Relaxed structures from a DFT study of these cases:
- an O vacancy with added 2 F near the interface of amorphous Al2O3 on amorphous In3GaZn2O8
- an O vacancy near the interface of amorphous Al2O3 on amorphous In3GaZn2O8

They can include metastable forms and reference structures, such as a clean host or a free molecule. Learned potentials proposed many of the starting structures, and made any amorphous part.

A periodic cell (Al52F2Ga10In30O157Zn20), relaxed in r2SCAN:
271
Lattice="11 0 0 0 11 0 0 0 26.1985" pbc="T T T"
O 7.555 9.433 0.121
O 0.275 10.076 0.193
In 8.346 3.406 0.371
In 2.606 3.815 0.668
F 6.772 6.722 0.741
Zn 6.833 0.08 0.805
Zn 3.547 0.33 0.763
F 5.199 8.461 0.877
Ga 5.842 5.039 1.138
O 9.204 5.098 1.085
In 3.327 7.486 1.133
O 1.219 7.732 1.148
In 9.319 9.046 1.075
O 5.975 3.104 1.21
O 3.984 5.328 1.337
In 0.041 6.007 1.426
Zn 0.101 2.445 1.631
O 9.243 2.184 1.759
O 3.116 9.757 1.815
O 3.265 2.06 1.906
Zn 1.222 9.753 1.966
O 1.071 4.025 2.266
O 9.416 7.446 2.426
O 5.817 0.048 2.462
O 0.835 0.805 2.586
O 8.801 10.468 2.581
Zn 8.393 5.712 2.747
In 5.276 2.041 2.86
O 6.439 5.517 2.916
O 3.89 7.282 3.139
Zn 4.219 5.244 3.444
Ga 10.268 0.11 3.485
Ga 2.326 1.538 3.474
Zn 8.851 2.733 3.55
In 4.3 9.477 3.513
O 0.57 6.526 3.629
O 0.181 9.449 3.651
O 7.143 1.949 3.944
O 9.437 4.501 4.043
Ga 10.182 7.734 4.134
O 4.687 3.519 4.219
In 7.261 10.671 4.186
O 3.62 0.443 4.254
In 0.658 4.459 4.322
Zn 2.311 7.14 4.324
O 6.127 8.907 4.262
O 10.006 1.488 4.621
In 6.443 6.895 4.667
O 2.681 5.303 4.817
O 1.753 2.585 4.878
O 8.551 7.13 5.048
O 2.953 8.756 5.212
Zn 1.167 9.495 5.367
In 6.325 2.887 5.635
O 8.832 10.141 5.613
O 6.866 4.998 5.749
O 10.859 8.091 5.916
O 6.353 0.487 6.005
Zn 4.321 0.504 6.055
In 8.981 4.971 6.099
In 3.159 3.882 6.171
O 0.133 4.841 6.322
O 5.12 6.902 6.302
In 9.161 1.025 6.496
Zn 1.175 1.593 6.517
O 4.532 2.38 6.625
O 8.14 2.938 6.762
In 8.9 8.403 6.89
O 1.187 10.66 6.859
Zn 0.407 6.566 7.079
In 3.88 8.275 7.125
Zn 5.851 5.467 7.364
O 10.62 1.977 7.526
O 4.295 10.31 7.618
O 2.128 2.842 7.72
O 9.384 6.415 7.683
O 1.799 7.764 7.875
O 7.16 8.72 8.004
In 6.434 10.749 8.014
O 4.166 4.709 8.106
Ga 0.94 9.473 8.215
O 8.362 0.538 8.404
In 3.995 2.55 8.705
O 10.184 9.145 8.791
O 5.947 1.705 8.92
In 7.781 2.763 8.864
O 6.836 4.809 8.95
In 0.39 3.023 9.096
Zn 8.643 5.591 9.275
O 4.364 8.045 9.254
O 9.452 3.842 9.713
Zn 2.3 7.5 9.82
O 1.808 9.658 9.844
In 6.561 8.166 9.938
In 3.947 10.119 9.873
O 3.243 1.087 10.003
In 4.829 5.189 10.078
In 9.27 0.07 10.193
O 6.071 10.214 10.202
Ga 10.17 8.043 10.341
O 10.846 1.356 10.397
O 1.839 3.735 10.394
O 8.512 7.199 10.422
O 0.546 6.902 10.622
Zn 1.482 0.437 10.667
O 4.637 3.236 10.734
Zn 5.959 1.624 10.923
O 7.955 1.664 10.888
O 3.212 6.302 11.068
O 6.023 6.488 11.169
O 9.864 9.508 11.521
Ga 3.001 2.736 11.565
In 9.25 2.944 11.851
In 1.436 5.304 11.852
O 3.732 9.533 12.004
Zn 7.883 6.372 12.149
O 2.1 1.283 12.325
In 4.492 7.479 12.3
O 10.843 4.017 12.44
O 7.966 4.52 12.609
O 5.3 1.23 12.686
O 6.254 8.578 12.666
O 2.897 4.067 12.849
Zn 5.52 10.349 12.779
O 10.011 1.39 13.294
Ga 9.92 8.956 13.299
O 8.703 7.556 13.501
Ga 0.83 1.436 13.601
In 2.453 9.469 13.633
O 0.622 8.373 13.725
O 0.924 5.655 14.042
O 3.395 7.531 14
Ga 5.887 2.05 14.196
O 5.678 3.897 14.242
Al 10.957 4.223 14.169
Al 7.524 4.207 14.288
Zn 3.842 4.483 14.363
O 7.697 2.407 14.472
In 7.133 8.514 14.572
O 1.304 10.943 14.57
O 0.921 2.871 14.74
O 6.346 10.459 14.664
O 9.396 9.915 14.817
Al 0.75 7.094 14.951
O 9.446 4.485 15.065
In 9.143 1.072 15.209
O 7.276 5.697 15.358
O 3.072 9.395 15.708
Al 3.637 7.643 15.842
O 5.237 1.576 15.921
O 4.04 5.773 15.89
O 10.207 7.254 15.861
O 5.614 7.686 15.931
Al 8.962 5.978 15.963
O 1.92 6.907 16.228
Al 6.139 0.07 16.281
O 2.997 3.533 16.274
Al 9.758 8.958 16.308
Al 1.821 10.527 16.257
Al 5.757 5.857 16.384
Al 1.219 2.648 16.501
O 8.073 8.454 16.619
O 10.381 2.062 16.697
Al 2.363 5.203 16.676
O 7.823 0.397 16.787
O 2.052 1.147 16.866
Al 4.528 2.877 16.941
O 0.281 9.726 16.921
O 0.634 4.331 17.024
O 5.72 4.189 17.221
Al 9.768 3.599 17.372
O 5.492 9.859 17.389
Al 6.525 8.284 17.48
O 8.879 5.184 17.551
O 8.027 2.903 17.816
O 3.854 7.76 17.862
O 6.599 6.42 17.966
Al 7.247 4.472 18.116
O 2.583 10.265 18.2
Al 7.908 1.246 18.331
Al 4.077 9.417 18.33
O 4.186 2.046 18.439
O 2.54 5.313 18.432
Al 2.521 1.144 18.693
Al 0.82 9.632 18.654
O 1.418 2.595 18.784
Al 2.69 6.974 18.932
Al 1.105 4.389 19.076
O 1.309 8.015 19.148
O 6.456 0.655 19.166
O 10.184 3.51 19.173
O 6.804 8.575 19.236
O 10.131 9.111 19.25
O 9.32 0.898 19.351
O 0.794 0.224 19.533
Al 10.873 1.869 19.52
O 0.036 5.767 19.464
Al 7.191 6.845 19.687
O 7.469 4.768 19.879
Al 9.416 5.055 19.942
Al 10.647 7.46 19.9
Al 5.048 1.603 19.952
O 8.905 6.831 20.021
O 4.497 9.409 20.129
Al 9.453 10.368 20.248
Al 6.362 10.032 20.284
O 3.31 0.937 20.396
O 3.395 6.806 20.539
O 1.871 4.323 20.899
O 5.902 6.441 20.876
O 5.82 2.916 20.983
O 7.95 10.252 21.071
O 0.44 1.916 21.252
Al 6.126 4.7 21.336
Al 4.783 7.819 21.263
Al 0.967 0.197 21.433
O 5.536 0.431 21.37
Al 3.789 10.562 21.459
O 9.792 4.654 21.627
O 0.127 7.453 21.614
O 2.107 9.818 21.561
Al 2.917 5.543 21.675
O 10.424 10.411 21.691
O 6.124 8.85 21.913
Al 1.364 3.108 22.075
Al 6.465 1.742 22.283
O 4.354 4.721 22.378
Al 1.675 8.152 22.406
Al 0.068 5.768 22.511
O 3.628 8.129 22.641
O 8.115 2.343 22.684
Al 7.514 9.583 22.657
O 1.825 6.308 22.822
O 7.111 4.891 22.869
O 2.749 2.424 23.004
Al 8.78 4.144 23.001
O 0.618 4.051 23.315
O 3.951 10.919 23.278
O 0.992 0.423 23.396
O 8.972 8.933 23.414
Al 10.432 10.024 23.391
O 7.029 0.132 23.538
Al 4.11 3.404 23.552
O 5.534 2.356 23.694
O 9.783 5.894 23.753
Al 2.615 0.857 23.87
O 0.704 8.818 23.851
Al 8.446 1.429 24.208
Al 6.496 5.736 24.338
Al 4.105 7.977 24.303
Al 5.399 10.839 24.325
Al 9.193 7.407 24.357
O 9.803 0.336 24.516
O 9.328 3.386 24.596
O 7.493 7.159 24.64
O 5.431 9.131 24.668
O 5.032 6.584 24.783
Al 0.065 3.843 24.951
O 3.995 3.376 25.329
Al 0.472 0.612 25.353
O 2.74 8.145 25.389
O 2.295 0.612 25.54
Al 5.696 2.571 25.607
O 6.58 4.445 25.563
Al 0.92 8.436 25.623
O 7.438 1.738 25.651
O 5.15 0.744 25.843
O 10.184 7.758 25.773
Al 6.447 8.123 25.812
O 0.405 2.328 25.859
O 1.005 4.953 25.966

A periodic cell (Al52F2Ga10In30O157Zn20), relaxed in r2SCAN:
271
Lattice="11 0 0 0 11 0 0 0 26.1985" pbc="T T T"
O 7.585 9.532 0.179
O 0.278 10.11 0.187
In 8.372 3.407 0.406
In 2.612 4.041 0.601
Zn 3.53 0.398 0.746
Zn 6.89 0.226 0.822
F 5.598 7.581 0.768
O 9.117 5.173 1.057
In 3.364 7.487 1.051
O 1.259 7.794 1.113
In 9.398 9.137 1.076
O 6.11 2.992 1.244
Ga 5.863 4.884 1.278
In 10.98 6.114 1.329
Zn 0.19 2.456 1.569
O 4.102 5.057 1.665
O 3.26 9.731 1.733
O 9.32 2.204 1.765
O 3.337 2.041 1.923
Zn 1.338 9.763 1.945
O 1.159 3.99 2.265
O 9.464 7.51 2.398
O 5.887 0.029 2.474
O 0.904 0.795 2.562
O 8.867 10.503 2.603
O 6.594 5.707 2.775
Zn 8.521 5.719 2.815
In 5.282 2.007 2.905
O 3.888 7.321 3.069
Ga 10.355 0.124 3.479
Ga 2.371 1.567 3.46
In 4.328 9.472 3.52
Zn 8.898 2.694 3.561
Zn 4.169 5.22 3.569
O 0.59 6.524 3.575
O 0.264 9.458 3.637
O 7.186 1.933 3.964
O 9.491 4.468 4.045
Ga 10.238 7.759 4.114
In 7.305 10.663 4.191
O 3.65 0.433 4.256
O 4.781 3.52 4.287
In 0.704 4.463 4.284
Zn 2.318 7.16 4.254
O 6.16 8.9 4.266
O 10.076 1.474 4.645
In 6.496 6.895 4.653
O 1.804 2.593 4.886
O 2.693 5.341 4.887
O 8.609 7.118 5.009
O 2.987 8.74 5.206
Zn 1.214 9.505 5.376
O 8.861 10.126 5.626
In 6.355 2.855 5.667
O 6.924 4.993 5.719
O 10.903 8.09 5.9
O 6.38 0.476 6.016
Zn 4.341 0.484 6.064
In 9.031 4.94 6.099
In 3.171 3.877 6.212
O 0.178 4.835 6.295
O 5.15 6.873 6.272
In 9.196 1.005 6.509
Zn 1.186 1.606 6.512
O 4.54 2.352 6.648
O 8.167 2.924 6.776
In 8.94 8.382 6.883
O 1.197 10.665 6.87
Zn 0.453 6.555 7.052
In 3.909 8.239 7.113
Zn 5.892 5.446 7.339
O 10.633 2.002 7.522
O 4.323 10.276 7.616
O 9.419 6.395 7.671
O 2.142 2.828 7.75
O 1.826 7.752 7.871
O 7.188 8.694 7.984
In 6.465 10.727 8.016
O 4.198 4.698 8.096
Ga 0.962 9.461 8.215
O 8.39 0.525 8.418
In 4.016 2.524 8.718
O 10.209 9.119 8.785
O 5.973 1.688 8.934
In 7.803 2.75 8.876
O 6.858 4.804 8.94
In 0.405 3.003 9.119
O 4.393 8.004 9.24
Zn 8.67 5.578 9.267
O 9.466 3.83 9.735
Zn 2.307 7.483 9.819
O 1.833 9.634 9.844
In 6.58 8.133 9.913
In 3.973 10.087 9.862
O 3.28 1.056 10.014
In 4.838 5.191 10.066
In 9.28 0.066 10.219
O 6.097 10.178 10.192
Ga 10.182 8.032 10.341
O 10.879 1.323 10.394
O 1.841 3.732 10.416
O 8.528 7.18 10.421
O 0.556 6.89 10.632
Zn 1.52 0.417 10.673
O 4.642 3.237 10.735
Zn 5.965 1.619 10.93
O 7.966 1.66 10.905
O 3.22 6.294 11.072
O 6.034 6.479 11.172
O 9.868 9.493 11.524
Ga 3.011 2.745 11.58
In 9.242 2.951 11.877
In 1.435 5.302 11.871
O 3.739 9.524 12.002
Zn 7.885 6.375 12.156
O 2.112 1.288 12.33
In 4.498 7.469 12.305
O 10.837 4.018 12.468
O 7.974 4.528 12.64
O 5.306 1.224 12.688
O 6.253 8.569 12.683
Zn 5.517 10.34 12.784
O 2.901 4.072 12.863
O 10.012 1.382 13.294
Ga 9.919 8.951 13.306
O 8.703 7.551 13.512
Ga 0.832 1.438 13.6
In 2.454 9.465 13.633
O 0.621 8.37 13.732
O 3.394 7.533 14.002
O 0.919 5.654 14.062
Ga 5.889 2.04 14.202
Al 10.953 4.223 14.199
O 5.673 3.888 14.253
Al 7.509 4.204 14.309
Zn 3.837 4.476 14.383
O 7.699 2.405 14.475
In 7.133 8.518 14.582
O 1.3 10.939 14.563
O 6.342 10.464 14.669
O 0.917 2.864 14.75
O 9.387 9.911 14.823
Al 0.742 7.097 14.962
O 9.451 4.472 15.128
In 9.146 1.068 15.213
O 7.271 5.695 15.372
O 3.067 9.4 15.713
Al 3.63 7.648 15.846
O 5.232 1.578 15.927
O 4.031 5.779 15.895
O 10.201 7.258 15.875
O 5.607 7.689 15.933
Al 8.95 5.992 15.989
O 1.914 6.917 16.235
Al 6.132 0.071 16.287
O 2.991 3.539 16.276
Al 9.751 8.962 16.322
Al 1.812 10.531 16.254
Al 5.745 5.862 16.392
Al 1.214 2.649 16.515
O 8.065 8.447 16.629
O 10.374 2.062 16.704
Al 2.354 5.21 16.678
O 7.818 0.396 16.789
O 2.051 1.148 16.864
Al 4.519 2.88 16.944
O 0.275 9.734 16.923
O 0.628 4.341 17.014
O 5.706 4.194 17.225
Al 9.753 3.616 17.339
O 5.479 9.862 17.39
Al 6.509 8.285 17.485
O 8.865 5.203 17.58
O 8.012 2.917 17.795
O 3.842 7.766 17.863
O 6.578 6.425 17.971
Al 7.228 4.478 18.126
O 2.567 10.275 18.211
Al 7.889 1.264 18.324
Al 4.061 9.423 18.329
O 4.169 2.056 18.441
O 2.526 5.321 18.434
Al 2.511 1.152 18.697
Al 0.812 9.646 18.661
O 1.403 2.601 18.768
Al 2.677 6.981 18.936
Al 1.082 4.399 19.067
O 6.434 0.669 19.151
O 10.174 3.525 19.15
O 1.299 8.028 19.157
O 6.777 8.579 19.24
O 10.114 9.122 19.235
O 9.293 0.918 19.349
O 0.021 5.786 19.445
O 0.755 0.236 19.54
Al 10.852 1.883 19.505
Al 7.17 6.847 19.692
O 7.447 4.779 19.884
Al 9.397 5.073 19.908
Al 10.625 7.472 19.889
Al 5.026 1.612 19.954
O 8.886 6.847 20.005
O 4.48 9.418 20.125
Al 9.434 10.381 20.228
Al 6.33 10.049 20.263
O 3.297 0.945 20.396
O 3.389 6.808 20.541
O 1.838 4.335 20.889
O 5.891 6.454 20.889
O 5.811 2.923 20.975
O 7.926 10.247 21.041
O 0.406 1.939 21.245
Al 4.766 7.824 21.28
O 5.524 0.436 21.361
Al 6.082 4.714 21.358
Al 0.908 0.22 21.457
O 2.046 9.851 21.535
Al 3.747 10.551 21.459
O 9.774 4.676 21.598
O 0.087 7.476 21.607
Al 2.897 5.543 21.665
O 10.366 10.415 21.703
O 6.091 8.862 21.941
Al 1.344 3.123 22.069
Al 6.453 1.752 22.263
O 4.331 4.691 22.326
Al 1.643 8.184 22.376
Al 0.04 5.786 22.498
O 8.109 2.342 22.628
O 3.571 8.249 22.59
Al 7.485 9.616 22.626
O 1.805 6.336 22.797
O 7.099 4.897 22.897
O 2.734 2.466 23.013
Al 8.755 4.146 22.952
O 0.577 4.064 23.301
O 3.937 10.957 23.271
O 0.982 0.46 23.384
Al 10.342 9.97 23.382
O 7.015 0.15 23.523
O 8.871 8.877 23.452
Al 4.111 3.428 23.562
O 5.543 2.372 23.696
O 9.732 5.9 23.727
O 0.654 8.828 23.831
Al 2.602 0.897 23.865
Al 8.461 1.477 24.178
Al 4.082 8.047 24.243
O 5.074 6.651 24.334
Al 5.382 10.915 24.312
Al 6.505 5.752 24.364
Al 9.2 7.377 24.426
O 9.762 0.303 24.476
O 9.254 3.368 24.55
O 5.407 9.209 24.743
Al 10.983 3.78 24.91
O 7.557 7.068 24.984
Al 0.455 0.597 25.292
O 4.013 3.366 25.344
O 2.796 8.453 25.356
O 2.275 0.653 25.53
O 7.457 1.762 25.632
Al 5.689 2.567 25.629
Al 0.978 8.512 25.603
O 6.527 4.548 25.68
Al 6.548 8.311 25.718
O 5.162 0.775 25.848
O 0.292 2.273 25.799
O 10.228 7.781 25.789
F 3.005 5.963 25.866
O 0.747 4.87 26.009

A periodic cell (Al52F2Ga10In30O157Zn20), relaxed in r2SCAN:
271
Lattice="11 0 0 0 11 0 0 0 26.1985" pbc="T T T"
F 5.268 7.06 0.124
O 0.495 10.194 0.119
In 8.276 3.536 0.248
In 2.456 3.664 0.554
Zn 3.532 0.328 0.731
Zn 7.007 0.319 0.862
O 9.227 5.179 0.97
O 5.916 3.095 1.104
Ga 5.648 4.999 1.059
In 3.278 7.4 1.151
O 1.219 7.798 1.187
In 9.136 9.013 1.18
F 7.136 7.889 1.348
O 3.8 5.193 1.376
In 0.076 6.034 1.478
Zn 10.942 2.44 1.589
O 9.062 2.231 1.654
O 3.225 9.681 1.719
O 3.241 2.036 1.892
Zn 1.258 9.806 1.924
O 0.975 3.964 2.267
O 5.849 0.064 2.414
O 9.497 7.408 2.467
O 0.793 0.824 2.569
Zn 8.375 5.732 2.634
O 8.785 10.507 2.601
O 6.425 5.603 2.667
In 5.261 2.045 2.8
O 3.954 7.264 3.113
Zn 4.115 5.162 3.399
Ga 10.274 0.091 3.53
Ga 2.286 1.567 3.456
Zn 8.801 2.76 3.482
In 4.276 9.492 3.524
O 0.212 9.458 3.641
O 0.618 6.515 3.653
O 7.113 1.959 3.917
O 9.39 4.531 3.98
O 3.57 0.431 4.229
O 4.697 3.501 4.167
Ga 10.213 7.713 4.158
In 7.236 10.702 4.189
In 0.623 4.427 4.309
Zn 2.354 7.121 4.337
O 6.105 8.936 4.261
O 9.968 1.537 4.573
In 6.402 6.903 4.57
O 2.673 5.278 4.809
O 1.743 2.582 4.893
O 8.518 7.159 5.034
O 2.957 8.749 5.192
Zn 1.176 9.5 5.364
In 6.289 2.89 5.606
O 6.82 5.013 5.643
O 8.843 10.184 5.582
O 10.846 8.11 5.918
Zn 4.287 0.521 6.037
O 6.324 0.511 5.991
In 8.936 5.013 6.041
In 3.116 3.91 6.217
O 0.092 4.861 6.286
O 5.111 6.92 6.251
In 9.146 1.079 6.468
Zn 1.174 1.592 6.535
O 4.495 2.396 6.607
O 8.105 2.981 6.734
In 8.871 8.429 6.865
O 1.192 10.663 6.855
Zn 0.377 6.573 7.081
In 3.892 8.284 7.121
Zn 5.845 5.486 7.306
O 10.605 2.008 7.51
O 9.355 6.431 7.65
O 4.28 10.324 7.6
O 2.108 2.846 7.742
O 1.791 7.77 7.857
O 7.147 8.746 7.993
In 6.417 10.771 8.004
O 4.158 4.727 8.077
Ga 0.933 9.478 8.212
O 8.351 0.563 8.37
In 3.985 2.553 8.708
In 7.773 2.784 8.847
O 10.173 9.162 8.781
O 5.941 1.726 8.907
O 6.822 4.836 8.896
In 0.372 3.027 9.114
O 4.366 8.054 9.237
Zn 8.634 5.604 9.251
O 9.435 3.855 9.7
Zn 2.291 7.51 9.809
O 1.803 9.66 9.84
In 6.562 8.184 9.938
In 3.941 10.119 9.877
O 3.245 1.084 10.002
In 4.826 5.205 10.052
In 9.267 0.071 10.157
O 6.066 10.231 10.186
Ga 10.163 8.056 10.337
O 10.848 1.346 10.377
O 1.849 3.744 10.386
O 8.507 7.208 10.403
O 0.533 6.901 10.591
Zn 1.487 0.442 10.683
O 4.634 3.252 10.718
Zn 5.959 1.629 10.918
O 7.956 1.663 10.867
O 3.21 6.317 11.049
O 6.02 6.496 11.15
O 9.86 9.521 11.509
Ga 3.005 2.759 11.578
In 1.436 5.315 11.837
In 9.236 2.933 11.862
O 3.728 9.535 12.007
Zn 7.886 6.378 12.136
O 2.099 1.305 12.33
In 4.491 7.477 12.302
O 10.862 3.982 12.405
O 7.948 4.52 12.575
O 5.297 1.24 12.68
O 6.253 8.582 12.651
Zn 5.518 10.355 12.786
O 2.911 4.094 12.853
O 10.026 1.402 13.312
Ga 9.925 8.971 13.295
O 8.702 7.571 13.478
Ga 0.845 1.446 13.63
O 0.63 8.386 13.717
In 2.464 9.472 13.656
O 0.896 5.676 13.98
O 3.411 7.526 14.009
Al 10.962 4.224 14.131
Ga 5.881 2.064 14.195
O 5.675 3.908 14.234
Al 7.531 4.214 14.267
O 7.697 2.41 14.448
Zn 3.837 4.498 14.388
In 7.132 8.505 14.569
O 6.359 10.459 14.647
O 1.322 10.953 14.594
O 0.939 2.901 14.753
O 9.414 9.922 14.818
Al 0.756 7.09 14.931
O 9.439 4.504 14.98
In 9.143 1.085 15.22
O 7.277 5.696 15.345
O 3.071 9.387 15.72
O 10.209 7.244 15.838
O 5.237 1.574 15.918
O 4.05 5.769 15.924
Al 8.974 5.958 15.933
Al 3.642 7.636 15.863
O 5.626 7.67 15.933
O 1.921 6.889 16.205
Al 6.148 0.067 16.266
O 3.001 3.543 16.324
Al 9.768 8.947 16.3
Al 1.823 10.523 16.294
Al 5.774 5.841 16.395
Al 1.229 2.664 16.52
O 8.08 8.452 16.61
O 10.392 2.081 16.702
Al 2.386 5.224 16.743
O 7.827 0.395 16.783
O 2.041 1.153 16.89
Al 4.529 2.855 16.971
O 0.283 9.697 16.951
O 0.652 4.339 17.087
O 5.733 4.166 17.231
Al 9.77 3.579 17.435
O 5.504 9.848 17.352
O 8.884 5.154 17.508
Al 6.53 8.279 17.475
O 8.039 2.873 17.822
O 3.874 7.766 17.876
O 6.619 6.393 17.977
Al 7.27 4.448 18.115
O 2.568 10.253 18.189
Al 7.896 1.22 18.347
Al 4.095 9.44 18.325
O 4.178 2.003 18.46
O 2.559 5.356 18.502
Al 2.505 1.129 18.733
Al 0.849 9.598 18.691
O 1.41 2.593 18.822
Al 1.107 4.397 19.09
Al 2.809 7 19.059
O 6.453 0.618 19.171
O 10.162 3.499 19.231
O 1.369 7.989 19.226
O 6.827 8.562 19.223
O 10.17 9.084 19.303
O 9.313 0.876 19.363
O 0.785 0.225 19.542
Al 10.863 1.86 19.538
O 0.015 5.747 19.502
Al 7.2 6.858 19.687
O 7.522 4.684 19.879
Al 10.668 7.437 19.942
Al 5.028 1.513 19.968
Al 9.413 5.045 20.025
O 4.522 9.533 20.049
O 8.904 6.817 20.063
Al 6.314 9.977 20.274
Al 9.452 10.348 20.266
O 3.289 0.906 20.448
O 3.532 6.786 20.668
O 5.883 2.828 20.949
O 1.821 4.313 20.896
O 6.014 6.349 20.912
O 7.931 10.194 21.054
O 0.391 1.919 21.284
Al 6.164 4.603 21.283
Al 0.945 0.21 21.435
O 5.54 0.367 21.405
O 2.024 9.816 21.523
Al 3.762 10.418 21.469
Al 2.923 5.469 21.646
O 9.761 4.694 21.749
O 0.14 7.43 21.657
O 10.39 10.441 21.737
Al 4.932 7.476 21.795
O 6.143 8.776 21.989
Al 1.343 3.103 22.086
O 4.356 4.565 22.211
Al 6.433 1.671 22.256
Al 1.694 8.175 22.41
Al 0.141 5.795 22.58
Al 7.562 9.523 22.631
O 8.12 2.16 22.694
O 3.578 8.399 22.665
O 7.153 4.778 22.844
O 1.93 6.333 22.809
O 2.749 2.403 22.948
Al 8.71 3.878 22.911
O 0.689 4.096 23.33
O 3.964 10.898 23.321
O 1.01 0.415 23.436
O 9 8.893 23.433
Al 10.472 10.024 23.434
Al 4.114 3.37 23.477
O 7.007 0.01 23.581
O 5.129 6.68 23.59
O 5.541 2.335 23.665
Al 2.643 0.878 23.848
O 0.728 8.805 23.876
O 10.143 6.018 24.026
Al 8.329 1.187 24.217
Al 6.545 5.817 24.176
Al 4.104 7.969 24.285
Al 5.38 10.764 24.381
O 9.82 0.344 24.541
Al 9.273 7.439 24.47
O 9.286 3.573 24.559
O 7.538 7.155 24.836
Al 10.959 4.178 24.916
O 5.345 9.096 24.94
Al 0.508 0.753 25.327
O 3.992 3.434 25.255
O 2.76 7.992 25.396
O 2.344 0.907 25.539
O 7.398 1.815 25.583
Al 5.606 2.511 25.554
O 6.479 4.698 25.564
Al 0.935 8.504 25.656
O 5.134 0.747 25.835
O 0.366 2.508 25.835
O 10.156 7.951 25.888
Al 6.646 8.32 25.917
O 1.044 5.082 26.005
O 7.662 9.789 26.092
